Relaxed crystal structures

LiCaGe2 (Pnma), relaxed in r2SCAN:
{"group": "Pnma", "cell": {"a": 8.032, "b": 3.905, "c": 10.709}, "sites": [["Li", "4c", 0.0064, 0.25, 0.1111], ["Ca", "4c", 0.3682, 0.25, 0.8643], ["Ge", "4c", 0.2717, 0.25, 0.5635], ["Ge", "4c", 0.338, 0.25, 0.1785]]}

LiLaGe2 (Pnma), relaxed in r2SCAN:
{"group": "Pnma", "cell": {"a": 7.917, "b": 4.01, "c": 10.914}, "sites": [["Li", "4c", 0.0066, 0.25, 0.1108], ["La", "4c", 0.3618, 0.25, 0.866], ["Ge", "4c", 0.2808, 0.25, 0.5704], ["Ge", "4c", 0.339, 0.25, 0.1822]]}

LiBaGe2 (Pnma), relaxed in r2SCAN:
{"group": "Pnma", "cell": {"a": 8.49, "b": 4.065, "c": 11.826}, "sites": [["Li", "4c", -0.0035, 0.25, 0.1105], ["Ba", "4c", 0.3697, 0.25, 0.8656], ["Ge", "4c", 0.2878, 0.25, 0.5683], ["Ge", "4c", 0.3124, 0.25, 0.172]]}

LiCaPdGe (Pnma), relaxed in r2SCAN:
{"group": "Pnma", "cell": {"a": 8.146, "b": 4.18, "c": 10.006}, "sites": [["Li", "4c", -0.0041, 0.25, 0.1035], ["Ca", "4c", 0.3812, 0.25, 0.8632], ["Pd", "4c", 0.2576, 0.25, 0.5727], ["Ge", "4c", 0.3083, 0.25, 0.1795]]}

LiNiPdGe (Pnma), relaxed in r2SCAN:
{"group": "Pnma", "cell": {"a": 8.284, "b": 4.117, "c": 5.835}, "sites": [["Li", "4c", 0.1231, 0.25, 0.7459], ["Pd", "4c", 0.374, 0.25, 0.5058], ["Ni", "4c", 0.3724, 0.25, 0.0046], ["Ge", "4c", 0.1203, 0.25, 0.2711]]}

LiRhPdGe (Pnma), relaxed in r2SCAN:
{"group": "Pnma", "cell": {"a": 8.268, "b": 4.137, "c": 6.113}, "sites": [["Li", "4c", 0.125, 0.25, 0.7499], ["Pd", "4c", 0.3767, 0.25, 0.5047], ["Rh", "4c", 0.3734, 0.25, 0.0042], ["Ge", "4c", 0.1252, 0.25, 0.2635]]}

LiRhCuGe (Pnma), relaxed in r2SCAN:
{"group": "Pnma", "cell": {"a": 8.641, "b": 4.194, "c": 5.557}, "sites": [["Li", "4c", 0.1025, 0.25, 0.7776], ["Cu", "4c", 0.3392, 0.25, 0.5139], ["Rh", "4c", 0.3702, 0.25, 0.007], ["Ge", "4c", 0.1126, 0.25, 0.2493]]}

LiRuPdGe (Pnma), relaxed in r2SCAN:
{"group": "Pnma", "cell": {"a": 8.369, "b": 4.202, "c": 5.901}, "sites": [["Li", "4c", 0.1222, 0.25, 0.7516], ["Pd", "4c", 0.3775, 0.25, 0.5077], ["Ru", "4c", 0.3691, 0.25, 0.0091], ["Ge", "4c", 0.1231, 0.25, 0.2713]]}

LiRuPtGe (Pnma), relaxed in PBEsol:
{"group": "Pnma", "cell": {"a": 8.352, "b": 4.18, "c": 5.877}, "sites": [["Li", "4c", 0.1213, 0.25, 0.7492], ["Pt", "4c", 0.376, 0.25, 0.5063], ["Ru", "4c", 0.3677, 0.25, 0.0071], ["Ge", "4c", 0.1207, 0.25, 0.2692]]}

LiNiRuGe (Pnma), relaxed in r2SCAN:
{"group": "Pnma", "cell": {"a": 8.192, "b": 4.091, "c": 5.669}, "sites": [["Li", "4c", 0.1159, 0.25, 0.7569], ["Ni", "4c", 0.3714, 0.25, 0.5021], ["Ru", "4c", 0.3657, 0.25, 0.0028], ["Ge", "4c", 0.1177, 0.25, 0.2522]]}

LiNiRuGe (Pnma), relaxed in PBEsol:
{"group": "Pnma", "cell": {"a": 8.173, "b": 4.076, "c": 5.641}, "sites": [["Li", "4c", 0.1155, 0.25, 0.7581], ["Ni", "4c", 0.3696, 0.25, 0.5019], ["Ru", "4c", 0.3664, 0.25, 0.0025], ["Ge", "4c", 0.1173, 0.25, 0.2502]]}

LiNiRuGe (P42/mmc), relaxed in r2SCAN:
{"group": "P4_2/mmc", "cell": {"a": 3.965, "c": 6.055}, "sites": [["Ge", "2c", 0, 0.5, 0], ["Li", "2d", 0, 0.5, 0.5], ["Ru", "2e", 0, 0, 0.25], ["Ni", "2f", 0.5, 0.5, 0.25]]}

LiNiRuGe (P4/nmm), relaxed in r2SCAN:
{"group": "P4/nmm", "origin": 1, "cell": {"a": 4.119, "c": 5.645}, "sites": [["Ru", "2a", 0, 0, 0], ["Ni", "2b", 0, 0, 0.5], ["Ge", "2c", 0, 0.5, 0.2487], ["Li", "2c", 0, 0.5, 0.732]]}
